Relaxed surfaces of Sb2V (I4/mcm)

Miller indices refer to the conventional cell with roughly a = 6.5 Å, c = 5.6 Å. A slab's termination, or an adsorbate's site, needn't be the most stable one. Unless it was free, the lattice is the bulk crystal's, which may come from another functional.

A (110) slab (16 Sb and 8 V atoms), relaxed in RPBE with the first 12 atoms held:
24
Lattice="5.6392 0 0 0 9.4086 0 0 0 22.4952" pbc="T T F"
Sb 2.82 0.807 6.014
Sb 2.82 3.897 6.014
Sb 0 5.511 6.014
Sb 0 8.602 6.014
Sb 0 2.352 7.293
Sb 2.82 7.056 7.293
V 1.41 0 8.382
V 4.229 0 8.382
V 1.41 4.704 8.382
V 4.229 4.704 8.382
Sb 2.82 2.352 9.261
Sb 0 7.056 9.261
Sb 0 0.91 10.68
Sb 0 3.795 10.68
Sb 2.82 5.614 10.68
Sb 2.82 8.499 10.68
Sb 2.82 2.352 12.596
Sb 0 7.056 12.596
V 1.41 0 12.893
V 4.229 0 12.893
V 1.41 4.704 12.893
V 4.229 4.704 12.893
Sb 0 2.352 14.077
Sb 2.82 7.056 14.077

A (110) slab (16 Sb and 8 V atoms), relaxed in RPBE with the first 12 atoms held:
24
Lattice="5.6392 0 0 0 9.4086 0 0 0 22.4952" pbc="T T F"
Sb 0 2.352 5.867
Sb 2.82 7.056 5.867
V 1.41 0 7.051
V 4.229 0 7.051
V 1.41 4.704 7.051
V 4.229 4.704 7.051
Sb 2.82 2.352 7.339
Sb 0 7.056 7.339
Sb 0 0.879 9.261
Sb 0 3.826 9.261
Sb 2.82 5.583 9.261
Sb 2.82 8.53 9.261
Sb 2.82 2.352 10.776
Sb 0 7.056 10.776
V 1.41 0 11.555
V 4.229 0 11.555
V 1.41 4.704 11.555
V 4.229 4.704 11.555
Sb 0 2.352 12.694
Sb 2.82 7.056 12.694
Sb 2.82 0.804 13.93
Sb 2.82 3.901 13.93
Sb 0 5.508 13.93
Sb 0 8.605 13.93

A (110) slab with H added as an adsorbate (1 H, 32 Sb and 16 V atoms), relaxed in RPBE with the first 24 atoms held:
49
Lattice="5.6392 9.4086 0 -5.6392 9.4086 0 0 0 22.4952" pbc="T T F"
Sb 0 5.511 6.014
Sb 0 8.602 6.014
Sb -2.82 10.216 6.014
Sb 2.82 10.216 6.014
Sb -2.82 13.306 6.014
Sb 2.82 13.306 6.014
Sb 0 14.92 6.014
Sb 0 18.01 6.014
Sb 0 2.352 7.293
Sb -2.82 7.056 7.293
Sb 2.82 7.056 7.293
Sb 0 11.761 7.293
V -1.41 4.704 8.382
V 1.41 4.704 8.382
V -4.229 9.409 8.382
V -1.41 9.409 8.382
V 1.41 9.409 8.382
V 4.229 9.409 8.382
V -1.41 14.113 8.382
V 1.41 14.113 8.382
Sb 0 7.056 9.261
Sb -2.82 11.761 9.261
Sb 2.82 11.761 9.261
Sb 0 16.465 9.261
Sb -0.011 0.914 10.674
Sb -0.004 3.8 10.7
Sb -2.82 5.6 10.676
Sb 2.82 5.627 10.681
Sb -2.82 8.481 10.678
Sb 2.82 8.518 10.684
Sb 0.011 10.323 10.674
Sb 0.004 13.209 10.7
Sb -2.82 11.68 12.297
Sb 0.024 7.03 12.554
Sb -0.024 16.439 12.554
Sb 2.82 11.758 12.803
V -1.451 4.708 12.908
V 1.531 4.683 12.948
V -4.27 9.407 12.89
V -1.369 9.407 12.89
V 1.387 9.417 12.891
V 4.252 9.417 12.891
V -1.531 14.092 12.948
V 1.451 14.117 12.908
Sb 0.115 2.281 14.087
Sb -2.82 6.981 14.08
Sb 2.82 7.185 14.104
Sb -0.115 11.69 14.087
H -2.82 13.645 14.116

A (110) slab with H added as an adsorbate (1 H, 32 Sb and 16 V atoms), relaxed in RPBE with the first 24 atoms held:
49
Lattice="5.6392 9.4086 0 -5.6392 9.4086 0 0 0 22.4952" pbc="T T F"
Sb 0 5.511 6.014
Sb 0 8.602 6.014
Sb -2.82 10.216 6.014
Sb 2.82 10.216 6.014
Sb -2.82 13.306 6.014
Sb 2.82 13.306 6.014
Sb 0 14.92 6.014
Sb 0 18.01 6.014
Sb 0 2.352 7.293
Sb -2.82 7.056 7.293
Sb 2.82 7.056 7.293
Sb 0 11.761 7.293
V -1.41 4.704 8.382
V 1.41 4.704 8.382
V -4.229 9.409 8.382
V -1.41 9.409 8.382
V 1.41 9.409 8.382
V 4.229 9.409 8.382
V -1.41 14.113 8.382
V 1.41 14.113 8.382
Sb 0 7.056 9.261
Sb -2.82 11.761 9.261
Sb 2.82 11.761 9.261
Sb 0 16.465 9.261
Sb 0.007 0.918 10.672
Sb -0.012 3.798 10.673
Sb -2.811 5.616 10.676
Sb 2.831 5.61 10.673
Sb -2.816 8.501 10.679
Sb 2.812 8.491 10.672
Sb -0.003 10.316 10.679
Sb -0.008 13.201 10.676
Sb 0.009 7.058 12.647
Sb -2.829 11.759 12.647
Sb 2.82 11.761 12.564
Sb 0 16.465 12.564
V -1.417 4.706 12.905
V 1.41 4.704 12.945
V -4.237 9.411 12.888
V -1.41 9.409 12.896
V 1.418 9.406 12.888
V 4.229 9.409 12.863
V -1.403 14.111 12.905
V 1.41 14.113 12.88
Sb -0.058 2.32 14.094
Sb -2.84 7.06 14.076
Sb 2.877 7.088 14.094
Sb 0.021 11.758 14.076
H 1.41 4.704 14.614
